Relaxed structures from a DFT study of Cu on Y's site in YAl3N4 (Cm)

They can include metastable forms and reference structures, such as a clean host or a free molecule. Learned potentials proposed many of the starting structures, and made any amorphous part.

A periodic cell (Al27CuN36Y8, charge -2), relaxed in r2SCAN:
72
Lattice="0 -9.8123 0 9.1326 0 5.0285 -8.6343 -4.9061 5.0669" pbc="T T T"
N 0.156 -8.313 1.303
N 0.138 -4.906 1.255
N 0.156 -1.494 1.3
Al 1.818 -8.245 2.048
Al 1.823 -4.905 2.042
Al 1.818 -1.561 2.047
Al -1.299 -8.238 2.397
Al -1.308 -4.908 2.409
Al -1.297 -1.576 2.395
N 4.741 -8.178 3.446
N -1.2 -6.557 3.399
N 4.715 -4.909 3.426
N -1.197 -3.257 3.398
N 4.741 -1.641 3.446
N -1.223 -9.814 3.481
N 1.281 -4.904 3.928
N -4.64 -9.809 3.961
N 1.296 -8.183 3.959
N -4.643 -6.525 3.984
N -4.641 -3.28 3.982
N 1.296 -1.624 3.96
Al -5.523 -11.453 4.48
Al 0.4 -9.81 4.478
Al -5.524 -8.167 4.481
Al 6.38 -8.209 4.471
Al 0.4 -6.549 4.452
Al -5.621 -4.904 4.531
Al 6.346 -4.903 4.456
Al 0.401 -3.258 4.452
Al 6.38 -1.598 4.471
Y 3.229 -8.167 5.039
Y -2.689 -6.533 5.032
Y 3.209 -4.905 5.037
Y -2.686 -3.282 5.032
Y 3.23 -1.643 5.039
Y -2.722 -9.813 5.06
Y -8.612 -8.045 5.054
N -2.569 -11.462 6.396
N 3.353 -9.811 6.378
N -2.569 -8.166 6.396
N 3.345 -6.529 6.399
N -2.526 -4.908 6.393
N 3.346 -3.281 6.4
N -5.823 -11.457 6.518
N 0.097 -9.811 6.519
N -5.824 -8.164 6.519
N 6.015 -8.175 6.512
N 0.104 -6.546 6.498
N 6.021 -4.904 6.498
N 0.104 -3.264 6.499
N 6.015 -1.632 6.51
N -5.735 -4.903 6.573
Al -0.861 -11.454 7.146
Al 5.062 -9.809 7.12
Al -0.861 -8.168 7.146
Al 5.055 -6.536 7.137
Al 5.056 -3.272 7.136
Al -0.824 -4.905 7.206
Al -4.049 -11.464 7.516
Al 1.872 -9.814 7.507
Al -4.049 -8.165 7.515
Al 1.853 -6.509 7.541
Al -3.999 -4.909 7.525
Al 1.851 -3.309 7.54
N 2.018 -11.449 8.461
N 2.017 -8.181 8.464
N 1.937 -4.908 8.521
N -1.427 -11.445 9.008
N -1.427 -8.174 9.008
N -1.421 -4.904 9.007
Cu 0.406 -4.9 10.008
Y 0.522 -11.579 10.08

A periodic cell (Al27CuN36Y8, atomic moments summing to 1.7 μB), relaxed in r2SCAN:
72
Lattice="0 -9.8123 0 9.1326 0 5.0285 -8.6343 -4.9061 5.0669" pbc="T T T"
N 0.132 -8.421 1.284
N 0.144 -4.905 1.253
N 0.134 -1.388 1.283
Al 1.839 -8.257 2.068
Al 1.831 -4.905 2.054
Al 1.84 -1.551 2.069
Al -1.339 -11.373 2.423
Al -1.341 -8.251 2.424
Al -1.321 -4.906 2.392
N -1.18 -6.567 3.361
N 4.725 -4.907 3.415
N -1.179 -3.244 3.361
N -1.237 -9.813 3.496
N 4.769 -8.198 3.459
N 4.768 -1.617 3.454
N 1.301 -8.19 3.939
N 1.288 -4.903 3.926
N 1.303 -1.619 3.942
N -4.658 -9.811 3.971
N -4.653 -6.519 3.984
N -4.652 -3.29 3.984
Al 0.415 -6.55 4.436
Al 0.416 -3.257 4.437
Al -5.535 -11.457 4.483
Al 0.397 -9.81 4.486
Al -5.534 -8.166 4.483
Al 6.388 -8.186 4.481
Al -5.596 -4.905 4.537
Al 6.352 -4.902 4.453
Al 6.387 -1.618 4.48
Y 3.23 -8.169 5.043
Y -2.675 -6.531 5.019
Y 3.219 -4.906 5.031
Y -2.673 -3.283 5.019
Y 3.236 -1.643 5.043
Y -8.608 -11.569 5.079
Y -2.739 -9.812 5.08
Y -8.607 -8.053 5.077
N -2.571 -11.479 6.396
N 3.335 -9.814 6.384
N -2.571 -8.148 6.394
N 3.329 -6.523 6.413
N -2.518 -4.906 6.402
N 3.329 -3.287 6.415
N -5.852 -11.475 6.526
N 0.093 -9.812 6.51
N 6.013 -8.181 6.506
N -5.854 -8.145 6.526
N 0.106 -6.55 6.478
N 6.015 -4.904 6.492
N 0.108 -3.26 6.48
N 6.014 -1.625 6.502
N -5.745 -4.904 6.56
Al -0.858 -11.451 7.139
Al 5.04 -9.81 7.13
Al -0.858 -8.172 7.137
Al 5.049 -6.53 7.135
Al -0.798 -4.904 7.144
Al 5.05 -3.278 7.136
Al -4.042 -11.475 7.52
Al 1.854 -9.818 7.508
Al -4.042 -8.153 7.518
Al 1.83 -6.536 7.515
Al -4.006 -4.906 7.511
Al 1.83 -3.284 7.517
N 1.984 -11.453 8.481
N 1.985 -8.18 8.478
N 1.856 -4.911 8.555
N -1.399 -11.444 9.014
N -1.399 -8.171 9.013
N -1.281 -4.902 9.019
Cu 0.47 -4.905 10.039

A periodic cell (Al27CuN36Y8, charge +2), relaxed in r2SCAN:
72
Lattice="0 -9.8123 0 9.1326 0 5.0285 -8.6343 -4.9061 5.0669" pbc="T T T"
Y 0.038 -6.844 0.154
Y 0.04 -2.963 0.151
N 0.139 -4.905 1.115
N 0.171 -10.468 1.426
N 0.178 -9.12 1.459
Al 1.814 -4.904 2.003
Al 2.08 -8.312 2.115
Al 2.091 -1.496 2.114
Al -1.329 -4.903 2.288
Al -1.5 -11.295 2.492
Al -1.494 -8.322 2.495
N -1.117 -6.608 3.21
N -1.117 -3.196 3.207
N 4.763 -4.906 3.406
N 4.704 -8.194 3.48
N 4.698 -1.618 3.476
N -1.346 -9.812 3.615
N 1.278 -1.576 3.848
N 1.278 -8.229 3.857
N 1.296 -4.904 3.862
N -4.711 -9.811 4.004
N -4.601 -6.549 3.978
N -4.601 -3.262 3.979
Al 0.439 -6.549 4.369
Al 0.44 -3.259 4.364
Al -5.56 -11.475 4.473
Al 0.346 -9.811 4.53
Al 6.339 -8.196 4.481
Al -5.559 -8.149 4.472
Al -5.499 -4.906 4.506
Al 6.408 -4.905 4.471
Al 6.336 -1.617 4.477
Y -2.606 -6.555 4.981
Y 3.234 -4.911 5.017
Y -2.606 -3.261 4.981
Y 3.178 -11.44 5.093
Y 3.179 -8.191 5.09
Y -2.844 -9.814 5.216
N -2.511 -4.908 6.322
N -2.551 -11.529 6.438
N -2.552 -8.101 6.438
N 0.121 -6.545 6.434
N 3.331 -6.533 6.401
N 0.123 -3.27 6.434
N 3.329 -3.289 6.404
N -5.905 -11.507 6.506
N 5.987 -11.414 6.506
N 0.091 -9.814 6.534
N 3.271 -9.815 6.456
N 5.99 -8.21 6.511
N -5.904 -8.113 6.505
N -5.611 -4.902 6.531
N 6.007 -4.905 6.481
Al 5.042 -6.53 7.13
Al -0.824 -4.909 7.104
Al 5.039 -3.282 7.132
Al -0.828 -11.473 7.176
Al 4.975 -9.811 7.173
Al -0.829 -8.155 7.175
Al 1.84 -6.523 7.51
Al -3.914 -4.904 7.517
Al 1.837 -3.295 7.513
Al -4.01 -11.488 7.558
Al 1.795 -9.815 7.601
Al -4.012 -8.138 7.557
N 1.899 -11.491 8.559
N 1.9 -8.14 8.557
N 1.992 -4.913 8.554
N -1.432 -4.906 8.982
N -1.34 -11.481 9.077
N -1.339 -8.141 9.075
Cu 0.39 -4.92 9.577

A periodic cell (Al27CuN36Y8, charge +2, atomic moments summing to 1.6 μB), relaxed in r2SCAN:
72
Lattice="0 -9.8123 0 9.1326 0 5.0285 -8.6343 -4.9061 5.0669" pbc="T T T"
Y 0.038 -6.821 0.154
Y 0.039 -2.986 0.151
N 0.142 -4.904 1.136
N 0.155 -9.077 1.367
N 0.157 -0.736 1.365
Al 1.813 -4.904 2.015
Al 2.011 -8.329 2.106
Al 2.01 -1.481 2.105
Al -1.325 -4.904 2.297
Al -1.453 -11.291 2.465
Al -1.454 -8.334 2.462
N -1.114 -6.614 3.214
N -1.116 -3.198 3.219
N 4.752 -4.905 3.402
N 4.712 -8.188 3.474
N 4.71 -1.622 3.475
N -1.31 -9.812 3.594
N 1.29 -8.226 3.882
N 1.3 -4.906 3.878
N 1.288 -1.586 3.879
N -4.7 -9.81 4.009
N -4.595 -6.545 3.988
N -4.598 -3.265 3.989
Al 0.448 -6.558 4.366
Al 0.446 -3.255 4.366
Al -5.554 -11.472 4.485
Al 0.366 -9.812 4.53
Al 6.324 -8.172 4.483
Al -5.554 -8.15 4.485
Al -5.489 -4.906 4.525
Al 6.401 -4.905 4.465
Al 6.322 -1.638 4.484
Y -2.599 -6.552 4.981
Y 3.235 -4.909 5.028
Y -2.603 -3.262 4.984
Y 3.19 -11.436 5.09
Y 3.194 -8.192 5.088
Y -2.815 -9.813 5.186
N -2.56 -11.521 6.43
N -2.562 -8.105 6.429
N 0.123 -6.546 6.448
N 3.333 -6.53 6.413
N -2.506 -4.909 6.356
N 0.124 -3.268 6.449
N 3.334 -3.288 6.416
N -5.914 -11.513 6.511
N 0.085 -9.812 6.54
N 3.274 -9.814 6.458
N 5.992 -8.206 6.507
N -5.913 -8.108 6.511
N -5.631 -4.905 6.538
N 6.01 -4.904 6.483
N 5.995 -1.605 6.505
Al 5.05 -6.53 7.137
Al -0.8 -4.907 7.065
Al 5.05 -3.282 7.14
Al -0.839 -11.464 7.178
Al 4.984 -9.812 7.171
Al -0.841 -8.161 7.177
Al -4.037 -11.486 7.54
Al -4.037 -8.136 7.541
Al 1.848 -6.542 7.514
Al -3.94 -4.905 7.526
Al 1.846 -3.272 7.517
Al 1.798 -9.813 7.599
N 1.907 -11.486 8.562
N 1.908 -8.141 8.561
N 1.983 -4.908 8.575
N -1.427 -4.904 9.024
N -1.343 -11.478 9.072
N -1.343 -8.143 9.072
Cu 0.364 -4.906 9.541

A periodic cell (Al27CuN36Y8, charge +4), relaxed in r2SCAN:
72
Lattice="0 -9.8123 0 9.1326 0 5.0285 -8.6343 -4.9061 5.0669" pbc="T T T"
Y 0.057 -6.683 0.102
Y 0.104 -2.933 0.189
N 0.722 -9.857 1.053
N 0.15 -4.826 1.191
N 2.168 -0.072 1.223
N 0.251 -8.65 1.393
Al 1.833 -4.894 2.049
Al 2.001 -8.119 2.18
Al -1.331 -4.925 2.347
Al -1.431 -8.307 2.44
Al 2.53 -1.655 2.371
Al -1.701 -11.431 2.596
N -1.147 -6.627 3.264
N -1.183 -3.229 3.298
N 4.472 -1.606 3.313
N -1.23 -9.886 3.44
N 4.74 -8.176 3.471
N 4.775 -4.918 3.461
N 1.306 -8.223 3.916
N 1.264 -4.922 3.889
N 1.367 -1.645 3.865
N 7.003 -0.044 3.93
N -4.627 -9.835 4.026
N -4.678 -6.547 3.998
N -4.692 -3.34 4.022
N 7.298 -3.243 4.038
Al 0.416 -6.576 4.404
Al -5.667 -4.956 4.361
Al 0.437 -3.262 4.385
Al -5.542 -11.474 4.485
Al 0.427 -9.862 4.463
Al -5.54 -8.202 4.493
Al 6.398 -4.915 4.507
Al 6.334 -8.101 4.578
Al 6.339 -1.732 4.581
Y -2.674 -6.572 4.988
Y 3.194 -4.949 5.028
Y -2.701 -3.308 5.042
Y 3.209 -8.216 5.085
Y 3.204 -11.47 5.212
Y -2.69 -9.819 5.151
N -2.412 -4.949 6.327
N -2.556 -11.512 6.418
N -2.523 -8.136 6.436
N 0.142 -6.6 6.426
N 3.332 -6.566 6.418
N 3.304 -3.364 6.45
N 0.125 -3.259 6.426
N -5.844 -11.459 6.536
N 0.087 -9.837 6.498
N 3.284 -9.801 6.485
N -5.8 -8.197 6.519
N 5.998 -8.208 6.534
N 6.011 -4.934 6.518
N 5.901 -1.668 6.507
Al -0.68 -4.94 6.98
Al 5.031 -6.545 7.15
Al -0.84 -11.476 7.159
Al 4.971 -9.782 7.2
Al -0.815 -8.182 7.171
Al 4.986 -3.39 7.179
Al -4.005 -11.456 7.546
Al -3.989 -8.248 7.511
Al 1.82 -6.6 7.478
Al 1.787 -3.287 7.502
Al 1.781 -9.824 7.582
Al -3.279 -4.902 7.894
N 1.935 -11.486 8.529
N 1.803 -4.956 8.461
N 1.901 -8.184 8.581
N -1.346 -11.471 9.071
Cu 0.205 -4.979 9.497

A periodic cell (Al27CuN36Y8, charge -1, atomic moments summing to 0.9 μB), relaxed in r2SCAN:
72
Lattice="0 -9.8123 0 9.1326 0 5.0285 -8.6343 -4.9061 5.0669" pbc="T T T"
N 0.147 -8.377 1.29
N 0.145 -4.906 1.254
N 0.151 -1.434 1.29
Al 1.839 -8.259 2.057
Al 1.831 -4.906 2.05
Al 1.841 -1.553 2.057
Al -1.322 -11.377 2.408
Al -1.323 -8.245 2.409
Al -1.315 -4.905 2.398
N 4.742 -8.182 3.45
N -1.184 -6.562 3.374
N 4.723 -4.906 3.416
N -1.183 -3.247 3.373
N 4.743 -1.63 3.448
N -1.235 -9.812 3.488
N 1.298 -8.187 3.945
N 1.287 -4.905 3.928
N 1.299 -1.624 3.945
N -4.649 -9.81 3.971
N -4.64 -6.53 3.981
N -4.64 -3.278 3.981
Al 0.41 -6.55 4.445
Al 0.411 -3.26 4.444
Al -5.531 -11.455 4.477
Al 0.398 -9.812 4.477
Al -5.531 -8.166 4.477
Al 6.374 -8.208 4.465
Al -5.604 -4.906 4.523
Al 6.353 -4.905 4.45
Al 6.375 -1.6 4.465
Cu 9.046 -9.812 5.03
Y 3.224 -8.17 5.045
Y -2.677 -6.531 5.025
Y 3.217 -4.907 5.032
Y -2.677 -3.284 5.024
Y 3.227 -1.642 5.045
Y -8.611 -11.568 5.07
Y -2.732 -9.812 5.076
Y -8.609 -8.056 5.07
N -2.569 -11.473 6.393
N 3.345 -9.812 6.383
N -2.567 -8.155 6.394
N 3.341 -6.525 6.4
N -2.53 -4.907 6.389
N 3.339 -3.288 6.401
N -5.841 -11.466 6.519
N 0.096 -9.811 6.51
N -5.839 -8.158 6.52
N 6.014 -8.181 6.507
N 0.106 -6.542 6.491
N 6.021 -4.903 6.493
N 0.106 -3.268 6.492
N 6.015 -1.626 6.504
N -5.738 -4.905 6.562
Al -0.857 -11.455 7.14
Al 5.05 -9.81 7.129
Al -0.856 -8.167 7.141
Al 5.052 -6.534 7.134
Al 5.051 -3.274 7.134
Al -0.826 -4.904 7.184
Al -4.044 -11.469 7.514
Al 1.863 -9.812 7.506
Al -4.044 -8.156 7.514
Al 1.852 -6.505 7.531
Al -4.004 -4.905 7.515
Al 1.85 -3.306 7.532
N 1.994 -11.45 8.473
N 1.995 -8.174 8.473
N 1.905 -4.907 8.555
N -1.408 -11.449 9.011
N -1.407 -8.171 9.012
N -1.365 -4.903 9.022

A periodic cell (Al27CuN36Y8, charge +1, atomic moments summing to 0.8 μB), relaxed in r2SCAN:
72
Lattice="0 -9.8123 0 9.1326 0 5.0285 -8.6343 -4.9061 5.0669" pbc="T T T"
Y 0.035 -6.858 0.141
Y 0.037 -2.946 0.139
N 0.135 -4.903 1.108
N 0.154 -9.088 1.399
N 0.156 -0.732 1.404
Al 1.793 -4.904 2.006
Al 1.982 -8.344 2.113
Al 1.98 -1.468 2.114
Al -1.313 -4.903 2.289
Al -1.432 -11.278 2.468
Al -1.432 -8.345 2.465
N -1.1 -6.614 3.207
N -1.102 -3.196 3.212
N 4.75 -4.907 3.396
N 4.713 -8.194 3.477
N 4.714 -1.619 3.475
N -1.326 -9.81 3.627
N 1.293 -11.398 3.907
N 1.293 -8.227 3.905
N 1.298 -4.906 3.877
N -4.709 -9.81 4.017
N -4.591 -6.55 3.986
N -4.595 -3.26 3.985
Al 0.449 -6.559 4.38
Al 0.448 -3.253 4.382
Al -5.56 -11.477 4.483
Al 0.362 -9.813 4.547
Al 6.342 -8.2 4.476
Al -5.559 -8.145 4.484
Al -5.502 -4.907 4.517
Al 6.402 -4.904 4.466
Al 6.342 -1.61 4.477
Y -2.591 -6.559 4.97
Y 3.236 -4.907 5.023
Y -2.596 -3.257 4.972
Y 3.2 -11.426 5.088
Y 3.199 -8.2 5.087
Y -2.832 -9.815 5.209
N -2.521 -4.909 6.311
N -2.562 -11.529 6.438
N -2.563 -8.1 6.437
N 0.113 -6.543 6.439
N 3.342 -6.535 6.399
N 0.115 -3.271 6.44
N 3.34 -3.279 6.4
N -5.928 -11.518 6.513
N 6.003 -11.413 6.518
N 3.284 -9.812 6.467
N 6.002 -8.21 6.519
N -5.925 -8.104 6.515
N -5.636 -4.906 6.546
N 6.012 -4.904 6.484
N 0.083 -9.812 6.553
Al 5.051 -6.536 7.134
Al -0.835 -4.906 7.118
Al 5.049 -3.274 7.134
Al -0.837 -11.475 7.179
Al 4.993 -9.81 7.181
Al -0.838 -8.151 7.179
Al -4.039 -11.498 7.546
Al -4.038 -8.127 7.546
Al 1.847 -6.516 7.511
Al -3.929 -4.906 7.513
Al 1.846 -3.297 7.514
Al 1.801 -9.813 7.602
N 2.021 -4.908 8.53
N 1.909 -11.489 8.554
N 1.91 -8.136 8.553
N -1.458 -4.905 8.974
N -1.348 -11.477 9.073
N -1.346 -8.144 9.073
Cu 0.387 -4.9 9.514

A periodic cell (Al27CuN36Y8, charge +1, atomic moments summing to 2.5 μB), relaxed in r2SCAN:
72
Lattice="0 -9.8123 0 9.1326 0 5.0285 -8.6343 -4.9061 5.0669" pbc="T T T"
N 0.134 -8.425 1.268
N 0.144 -4.904 1.264
N 0.133 -1.386 1.268
Al 1.882 -8.246 2.062
Al 1.84 -4.905 2.06
Al 1.882 -1.565 2.062
Al -1.378 -11.389 2.418
Al -1.377 -8.233 2.415
Al -1.336 -4.904 2.39
N -1.223 -9.811 3.449
N -1.187 -6.569 3.356
N 4.719 -4.906 3.418
N -1.189 -3.241 3.358
N 4.761 -8.19 3.459
N 4.758 -1.622 3.46
N 1.299 -8.186 3.909
N 1.287 -4.905 3.925
N 1.295 -1.624 3.908
N -4.646 -9.81 3.969
N -4.646 -6.521 3.989
N -4.648 -3.286 3.99
Al 0.415 -6.548 4.427
Al 0.413 -3.263 4.427
Al -5.531 -11.45 4.48
Al 0.401 -9.81 4.46
Al -5.529 -8.171 4.48
Al 6.372 -8.167 4.485
Al -5.561 -4.905 4.549
Al 6.346 -4.905 4.451
Al 6.37 -1.642 4.486
Y 3.223 -8.158 5.049
Y -2.672 -6.517 5.038
Y 3.212 -4.908 5.037
Y -2.674 -3.3 5.041
Y 3.218 -1.654 5.049
Y -8.61 -11.538 5.076
Y -2.716 -9.811 5.064
Y -8.609 -8.085 5.073
N -2.571 -11.472 6.385
N 3.331 -9.813 6.375
N -2.57 -8.153 6.386
N 3.32 -6.517 6.425
N -2.505 -4.909 6.445
N 3.319 -3.296 6.427
N -5.854 -11.474 6.517
N 0.096 -9.811 6.489
N 6.006 -8.177 6.498
N -5.855 -8.148 6.517
N 0.112 -6.55 6.483
N 6.01 -4.904 6.49
N 0.112 -3.261 6.484
N 6.007 -1.632 6.498
N -5.74 -4.905 6.556
Al -0.859 -11.447 7.131
Al 5.031 -9.811 7.127
Al -0.858 -8.176 7.131
Al 5.043 -6.523 7.141
Al -0.778 -4.905 7.149
Al 5.042 -3.285 7.142
Al -4.037 -11.464 7.515
Al 1.851 -9.812 7.497
Al -4.036 -8.159 7.515
Al 1.826 -6.547 7.518
Al -4.009 -4.907 7.527
Al 1.824 -3.264 7.521
N 1.978 -11.441 8.486
N 1.98 -8.182 8.485
N 1.859 -4.906 8.6
N -1.393 -11.443 9.01
N -1.394 -8.178 9.011
N -1.276 -4.904 9.055
Cu 0.495 -4.907 10.093

A periodic cell (Al27CuN36Y8, charge +3, atomic moments summing to 0.8 μB), relaxed in r2SCAN:
72
Lattice="0 -9.8123 0 9.1326 0 5.0285 -8.6343 -4.9061 5.0669" pbc="T T T"
Y 0.064 -6.692 0.082
Y 0.124 -2.899 0.189
N 0.655 -9.972 1.104
N 0.151 -4.814 1.183
N 2.152 -0.116 1.234
N 0.182 -8.656 1.307
Al 1.824 -4.902 2.046
Al 1.894 -8.169 2.14
Al -1.319 -4.92 2.339
Al -1.388 -8.305 2.43
Al 2.521 -1.644 2.375
Al -1.653 -11.408 2.598
N -1.145 -6.612 3.272
N -1.17 -3.223 3.297
N 4.46 -1.609 3.306
N -1.238 -9.871 3.474
N 4.753 -8.172 3.481
N 4.777 -4.925 3.453
N 6.96 -9.859 3.947
N 1.293 -8.225 3.92
N 1.271 -4.922 3.896
N 1.367 -1.648 3.889
N -4.634 -9.834 4.032
N -4.675 -6.546 4.004
N -4.685 -3.34 4.027
N 7.302 -3.24 4.046
Al 0.417 -6.577 4.408
Al -5.691 -4.954 4.391
Al 0.442 -3.263 4.396
Al -5.545 -11.481 4.489
Al 0.422 -9.857 4.469
Al -5.541 -8.198 4.5
Al 6.406 -4.916 4.505
Al 6.337 -8.109 4.592
Al 6.359 -1.724 4.606
Y -2.668 -6.571 4.989
Y 3.203 -4.943 5.027
Y -2.69 -3.315 5.036
Y 3.203 -8.211 5.059
Y 3.21 -11.448 5.207
Y -2.701 -9.816 5.159
N -2.406 -4.949 6.333
N -2.562 -11.518 6.416
N -2.521 -8.133 6.444
N 0.144 -6.602 6.425
N 3.342 -6.569 6.399
N 0.127 -3.257 6.424
N 3.327 -3.344 6.431
N -5.873 -11.488 6.539
N 0.088 -9.836 6.508
N 3.293 -9.78 6.484
N -5.802 -8.203 6.527
N 6.014 -4.931 6.519
N 5.924 -1.658 6.529
N 6.006 -8.2 6.552
Al -0.674 -4.941 7.01
Al -0.842 -11.478 7.161
Al 4.982 -9.768 7.204
Al -0.809 -8.179 7.178
Al 5.032 -6.547 7.153
Al 4.997 -3.382 7.184
Al -4.022 -11.474 7.541
Al -3.994 -8.243 7.514
Al 1.834 -6.582 7.475
Al 1.807 -3.292 7.495
Al 1.79 -9.814 7.582
Al -3.282 -4.903 7.902
N 1.841 -4.942 8.424
N 1.95 -11.481 8.511
N 1.908 -8.173 8.578
N -1.35 -11.472 9.068
Cu 0.202 -4.972 9.405

A periodic cell (Al54CuN72Y17, charge -2), relaxed in r2SCAN:
144
Lattice="-6.4205 -3.2708 -10.0826 -5.9223 -11.4476 0.0128 -11.8446 6.5415 0.0256" pbc="T T T"
Y -12.325 -8.261 -10.068
Y -12.309 -4.936 -10.065
Y -18.254 -3.192 -10.056
Y -12.31 -1.635 -10.064
Y -18.276 -9.799 -10.04
Y -18.279 -6.519 -10.046
N -12.187 -9.933 -8.765
N -18.119 -1.515 -8.758
N -12.17 -13.248 -8.735
N -18.076 -8.158 -8.701
N -12.192 -6.593 -8.735
N -18.103 -4.861 -8.727
N -12.204 -3.285 -8.722
N -12.185 0.003 -8.713
N -18.102 1.803 -8.726
N -15.434 -9.822 -8.593
N -9.532 -8.192 -8.622
N -15.433 -6.533 -8.591
N -21.349 -4.932 -8.589
N -9.541 -4.909 -8.613
N -15.452 -3.245 -8.598
N -9.534 -1.647 -8.61
N -15.433 0.033 -8.598
N -21.273 -8.175 -8.538
Al -10.491 -9.863 -8.006
Al -16.382 -8.178 -7.961
Al -22.351 -6.619 -7.983
Al -10.483 -6.553 -7.995
Al -16.407 -4.886 -7.972
Al -10.489 -3.278 -7.987
Al -16.428 -1.574 -7.991
Al -10.473 -0.014 -7.981
Al -16.439 1.723 -8.001
Al -7.72 -4.832 -7.676
Al -7.713 -1.714 -7.674
Al -13.65 -9.868 -7.634
Al -19.559 -8.166 -7.585
Al -13.667 -6.562 -7.618
Al -19.587 -4.895 -7.612
Al -13.683 -3.268 -7.612
Al -19.587 -1.59 -7.63
Al -13.676 0.014 -7.611
N -7.629 -6.501 -6.665
N -13.534 -11.495 -6.645
N -13.539 -8.212 -6.644
N -19.429 -6.521 -6.61
N -13.556 -4.919 -6.63
N -7.654 -3.272 -6.581
N -19.458 -3.241 -6.644
N -13.556 -1.631 -6.618
N -13.508 1.64 -6.613
N -11.04 -9.827 -6.124
N -16.943 -8.174 -6.087
N -11.053 -6.547 -6.118
N -16.963 -4.887 -6.103
N -11.068 -3.276 -6.114
N -5.105 -1.651 -6.11
N -16.979 -1.613 -6.118
N -11.033 -0.011 -6.103
N -16.967 1.65 -6.092
Al -11.924 -11.473 -5.618
Al -11.928 -8.193 -5.609
Al -17.838 -6.531 -5.566
Al -6.021 -6.515 -5.635
Al -11.946 -4.914 -5.599
Al -17.859 -3.252 -5.59
Al -6.019 -3.268 -5.603
Al -11.943 -1.635 -5.592
Al -11.911 1.633 -5.583
Y -9.101 -9.811 -5.038
Y -15.018 -8.176 -4.997
Y -20.937 -6.537 -5.005
Y -9.112 -6.53 -5.047
Y -15.049 -4.905 -4.999
Y -9.149 -3.271 -5.007
Y -15.066 -1.64 -5.005
Y -9.092 -0.014 -5.036
Y -15.036 1.639 -5.033
N -8.958 -11.441 -3.686
N -8.989 -8.165 -3.697
N -14.916 -6.535 -3.651
N -8.989 -4.914 -3.666
N -14.919 -3.273 -3.654
N -8.979 -1.634 -3.66
N -14.9 0.007 -3.675
N -8.972 1.62 -3.681
N -14.898 3.266 -3.675
N -12.242 -8.177 -3.56
N -6.319 -6.534 -3.576
N -12.241 -4.908 -3.551
N -18.162 -3.257 -3.56
N -6.313 -3.271 -3.551
N -6.308 -0.005 -3.573
N -12.224 1.631 -3.552
N -18.155 -6.544 -3.548
N -12.236 -1.64 -3.547
Al -7.281 -8.175 -2.943
Al -13.216 -6.536 -2.907
Al -7.277 -4.905 -2.935
Al -13.22 -3.277 -2.909
Al -7.266 -1.637 -2.932
Al -13.199 0.002 -2.927
Al -7.266 1.627 -2.938
Al -13.195 3.275 -2.923
Al -19.091 -4.902 -2.85
Al -10.459 -8.179 -2.57
Al -10.471 -4.913 -2.559
Al -4.53 -3.267 -2.581
Al -10.466 -1.633 -2.557
Al -16.387 -0.003 -2.559
Al -4.517 0 -2.588
Al -10.456 1.64 -2.565
Al -16.406 -6.506 -2.511
Al -16.41 -3.304 -2.514
N -10.336 -9.813 -1.593
N -10.354 -6.546 -1.572
N -4.417 -4.904 -1.604
N -10.346 -3.274 -1.571
N -16.25 -1.625 -1.588
N -4.41 -1.631 -1.603
N -10.332 -0.001 -1.58
N -10.319 3.262 -1.597
N -16.328 -4.904 -1.534
N -7.857 -8.179 -1.084
N -7.844 -4.91 -1.063
N -7.831 -1.636 -1.058
N -13.758 0.004 -1.063
N -1.917 0.001 -1.091
N -7.824 1.634 -1.067
N -13.775 3.274 -1.066
N -13.777 -6.53 -1.044
N -13.781 -3.279 -1.048
Al -8.687 -9.854 -0.56
Al -8.724 -6.561 -0.553
Al -2.763 -1.593 -0.572
Al -8.719 0.004 -0.551
Al -14.642 1.649 -0.552
Al -8.727 3.276 -0.554
Al -14.756 -4.903 -0.498
Al -8.724 -3.275 -0.547
Al -14.652 -1.633 -0.546
Cu -0.105 0.005 -0.075
Y -5.911 -8.395 -0.009
Y -11.831 3.49 0.001
